Relaxed structures from a DFT study of interstitial F in amorphous In-Zn oxide (In:Zn = 1:1)

They can include metastable forms and reference structures, such as a clean host or a free molecule. Learned potentials proposed many of the starting structures, and made any amorphous part.

A periodic cell (FIn36O90Zn36, charge -1), relaxed in r2SCAN:
163
Lattice="12.6765 0 0 0 12.6765 0 0 0 12.6765" pbc="T T T"
O 12.619 1.534 0.09
O 11.828 4.973 0.114
Zn 12.543 10.925 0.106
O 11.557 9.174 0.173
O 8.664 5.088 0.439
Zn 1.794 1.769 0.522
Zn 7.077 10.276 0.815
In 1.077 5.276 0.862
O 0.937 7.453 0.901
O 5.685 6.629 0.97
In 4.387 4.992 1.097
Zn 7.683 6.457 1.417
O 3.491 9.821 1.44
Zn 10.336 5.013 1.483
O 9.686 0.37 1.634
Zn 11.64 1 1.678
O 8.92 9.724 1.723
O 4.939 1.206 1.805
Zn 11.954 8.066 1.798
Zn 2.483 8.18 1.756
O 12.277 11.728 1.833
In 4.037 11.894 1.817
O 2.344 0.434 1.873
O 7.557 2.384 1.903
O 10.944 3.092 1.852
O 1.8 3.274 1.85
O 6.184 11.342 2.121
O 10.462 6.846 2.211
Zn 6.782 0.626 2.303
O 3.413 6.512 2.53
In 10.348 11.145 2.475
Zn 9.415 2.194 2.626
Zn 3.429 2.361 2.656
Zn 5.306 7.467 2.655
O 4.825 3.902 2.831
O 0.413 5.531 2.788
Zn 1.039 12.439 3.026
F 8.518 4.874 3.192
O 7.359 7.249 3.185
In 0.135 3.435 3.285
In 9.247 8.333 3.325
O 11.256 9.302 3.266
Zn 6.955 3.526 3.394
O 12.475 1.348 3.561
O 1.711 8.552 3.576
Zn 11.342 6.133 3.885
O 5.014 8.84 3.9
Zn 3.222 9.698 3.924
In 1.865 6.381 4.117
In 6.356 10.544 4.079
O 3.944 11.561 4.081
O 6.751 0.075 4.281
O 11.217 4.266 4.332
Zn 0.183 9.562 4.337
O 8.57 2.518 4.374
Zn 4.564 4.914 4.439
O 10.256 12.02 4.38
O 3.369 1.909 4.534
O 8.273 9.784 4.631
O 0.838 11.421 4.653
O 6.397 4.601 4.941
In 4.902 0.704 4.982
O 1.387 4.233 4.963
In 7.899 6.098 5
O 9.792 7.066 4.98
O 0.033 6.764 5.193
In 11.893 0.339 5.343
O 3.706 6.285 5.446
In 8.078 1.032 5.684
In 10.016 3.507 5.723
In 9.586 10.848 5.946
In 4.773 8.196 5.967
O 2.983 9.423 6.002
In 2.152 2.719 6.086
O 5.974 10.052 6.101
In 2.463 11.545 6.066
Zn 11.141 7.77 6.237
O 12.552 9.145 6.231
O 1.123 0.893 6.259
O 10.225 1.519 6.31
Zn 0.227 5.199 6.342
O 6.755 7.34 6.337
O 6.284 1.967 6.441
O 8.612 4.764 6.624
Zn 7.707 8.99 6.655
Zn 6.76 3.937 6.802
Zn 1.575 8.255 6.776
O 3.872 3.488 6.945
O 4.358 12.54 6.859
O 8.116 12.069 6.974
O 9.599 9.129 7.139
O 11.099 11.883 7.071
O 11.411 4.293 7.183
O 1.642 6.197 7.423
In 3.667 5.487 7.628
Zn 12.239 10.433 7.551
In 6.088 11.319 7.689
O 1.324 11.379 7.832
In 4.778 1.857 7.947
O 4.469 7.518 7.995
O 1.284 2.975 8.129
O 5.845 5.024 8.13
Zn 9.905 5.494 8.054
O 11.391 6.995 8.074
In 9.874 0.591 8.244
In 1.009 0.749 8.371
In 6.544 7.086 8.519
O 8.443 2.082 8.647
O 6.739 9.436 8.662
Zn 0.533 6.999 8.848
O 1.7 8.608 8.755
O 8.597 6.76 8.927
O 3.046 1.289 8.988
In 12.087 3.428 8.956
In 10.129 8.291 9.124
O 11.723 1.305 9.174
Zn 3.604 8.623 9.303
O 11.794 9.919 9.391
O 6.08 12.196 9.541
O 5.493 2.337 9.831
O 10.531 4.591 9.804
O 3.505 4.895 9.757
In 1.24 10.389 9.786
Zn 7.179 1.157 9.86
Zn 9.231 3.145 10.014
O 3.45 10.552 9.968
O 9.051 12.374 9.952
In 2.383 3.16 10.137
In 5.671 4.42 10.238
Zn 10.463 11.033 10.245
O 1.209 12.496 10.345
O 9.139 9.568 10.4
O 6.274 6.475 10.54
In 7.228 10.562 10.456
In 3.367 12.624 10.52
O 7.755 4.204 10.687
O 0.711 6.686 10.746
O 0.437 3.463 10.773
Zn 11.627 5.761 11.046
Zn 2.708 6.323 10.985
Zn 12.287 0.717 11.054
In 8.454 6.171 11.083
O 10.336 7.216 11.081
O 3.753 7.937 11.181
O 3.095 1.893 11.72
O 9.749 2.355 11.805
O 11.159 11.973 11.778
O 7.164 1.289 11.904
Zn 0.407 8.253 11.872
O 1.365 9.991 11.866
Zn 5.795 7.689 11.955
O 5.9 9.644 11.982
In 3.734 9.92 12.022
In 9.208 0.29 12.162
O 8.214 11.145 12.243
O 4.296 12.113 12.304
In 5.113 1.623 12.387
Zn 11.506 3.097 12.41
O 5.561 3.74 12.424
In 9.562 8.938 12.398
O 2.796 5.087 12.464
O 7.923 7.695 12.538
In 7.781 3.253 12.627

A periodic cell (FIn36O90Zn36, charge -1), relaxed in HSE06:
163
Lattice="12.6765 0 0 0 12.6765 0 0 0 12.6765" pbc="T T T"
O 12.615 1.539 0.086
O 11.84 4.967 0.117
Zn 12.528 10.914 0.097
O 11.549 9.157 0.161
O 8.651 5.077 0.443
Zn 1.789 1.776 0.528
Zn 7.085 10.3 0.803
In 1.074 5.278 0.881
O 0.94 7.451 0.914
O 5.681 6.633 0.973
In 4.398 4.999 1.099
Zn 7.676 6.464 1.409
O 3.492 9.827 1.41
Zn 10.331 5.019 1.478
O 9.698 0.359 1.627
Zn 11.646 0.985 1.675
O 8.945 9.721 1.703
O 4.933 1.199 1.78
Zn 11.948 8.064 1.793
Zn 2.488 8.184 1.769
O 12.283 11.714 1.832
In 4.037 11.889 1.804
O 2.354 0.432 1.873
O 7.554 2.384 1.902
O 10.943 3.096 1.867
O 1.787 3.268 1.861
O 6.184 11.333 2.131
O 10.467 6.841 2.226
Zn 6.759 0.633 2.313
In 10.361 11.137 2.469
Zn 9.408 2.176 2.621
O 3.427 6.519 2.552
Zn 3.43 2.359 2.665
Zn 5.312 7.465 2.669
O 4.819 3.91 2.819
O 0.429 5.525 2.802
Zn 1.039 12.444 3.026
F 8.529 4.877 3.21
O 7.377 7.253 3.186
In 0.133 3.435 3.293
In 9.254 8.341 3.322
O 11.26 9.299 3.261
Zn 6.975 3.536 3.401
O 12.474 1.348 3.567
O 1.727 8.554 3.589
Zn 11.342 6.129 3.904
O 5.026 8.843 3.917
Zn 3.235 9.7 3.95
In 1.869 6.388 4.117
In 6.36 10.546 4.083
O 3.949 11.563 4.063
O 6.732 0.086 4.292
Zn 0.187 9.567 4.337
O 8.57 2.511 4.381
O 11.23 4.26 4.352
Zn 4.565 4.917 4.436
O 10.297 11.989 4.372
O 3.392 1.917 4.548
O 8.276 9.799 4.617
O 0.865 11.421 4.657
O 6.401 4.625 4.935
In 4.881 0.671 4.989
O 1.391 4.216 4.966
In 7.906 6.111 5.003
O 9.787 7.084 4.98
O 0.049 6.764 5.198
In 11.895 0.336 5.34
O 3.701 6.289 5.451
In 8.046 1.055 5.699
In 10.022 3.501 5.726
In 9.575 10.867 5.936
In 4.781 8.196 5.974
O 2.997 9.431 6.017
In 2.154 2.709 6.082
O 5.977 10.059 6.1
In 2.45 11.533 6.09
Zn 11.144 7.781 6.241
O 12.556 9.151 6.23
O 1.119 0.891 6.26
O 10.214 1.516 6.296
Zn 0.239 5.192 6.338
O 6.758 7.344 6.34
O 6.268 1.974 6.452
O 8.622 4.763 6.609
Zn 7.71 8.992 6.664
Zn 6.756 3.952 6.794
Zn 1.575 8.259 6.774
O 8.108 12.078 6.946
O 4.348 12.529 6.86
O 3.849 3.487 6.969
O 9.601 9.158 7.139
O 11.089 11.892 7.058
O 11.419 4.287 7.187
O 1.646 6.194 7.438
In 3.663 5.488 7.634
Zn 12.217 10.436 7.552
In 6.105 11.315 7.681
O 1.308 11.386 7.838
In 4.76 1.856 7.942
O 4.471 7.518 7.991
O 1.287 2.953 8.118
O 5.834 5.032 8.129
Zn 9.912 5.489 8.059
O 11.375 7.008 8.079
In 9.886 0.604 8.235
In 1.008 0.751 8.366
In 6.539 7.079 8.516
O 8.462 2.081 8.653
O 1.694 8.62 8.749
O 6.75 9.429 8.655
Zn 0.525 7.014 8.847
In 12.102 3.424 8.95
O 8.587 6.761 8.924
O 3.046 1.274 8.999
In 10.107 8.291 9.122
O 11.73 1.314 9.157
Zn 3.591 8.625 9.3
O 11.79 9.914 9.39
O 6.13 12.172 9.52
O 5.5 2.344 9.799
O 10.548 4.572 9.796
O 3.508 4.878 9.765
In 1.229 10.39 9.781
Zn 7.182 1.155 9.852
O 9.091 12.387 9.938
Zn 9.233 3.145 10.033
O 3.432 10.566 9.977
In 2.39 3.146 10.113
In 5.676 4.413 10.228
Zn 10.463 11.028 10.253
O 1.189 12.495 10.335
O 9.14 9.561 10.415
O 6.271 6.468 10.529
In 7.228 10.547 10.451
In 3.312 12.627 10.55
O 0.462 3.456 10.745
O 7.753 4.21 10.695
O 0.707 6.686 10.742
Zn 12.275 0.728 11.047
Zn 11.625 5.753 11.048
Zn 2.704 6.31 10.995
In 8.438 6.168 11.077
O 10.315 7.196 11.071
O 3.747 7.94 11.173
O 3.098 1.897 11.715
O 9.734 2.348 11.822
O 1.355 9.992 11.847
O 11.156 11.98 11.78
O 7.151 1.306 11.897
Zn 5.788 7.683 11.948
Zn 0.425 8.249 11.882
O 5.905 9.641 11.968
In 3.745 9.921 12.007
In 9.208 0.29 12.153
O 8.191 11.176 12.218
O 4.285 12.114 12.294
In 5.11 1.626 12.38
O 5.552 3.739 12.414
In 9.568 8.904 12.392
Zn 11.483 3.092 12.453
O 2.796 5.118 12.506
O 7.925 7.685 12.526
In 7.766 3.252 12.628
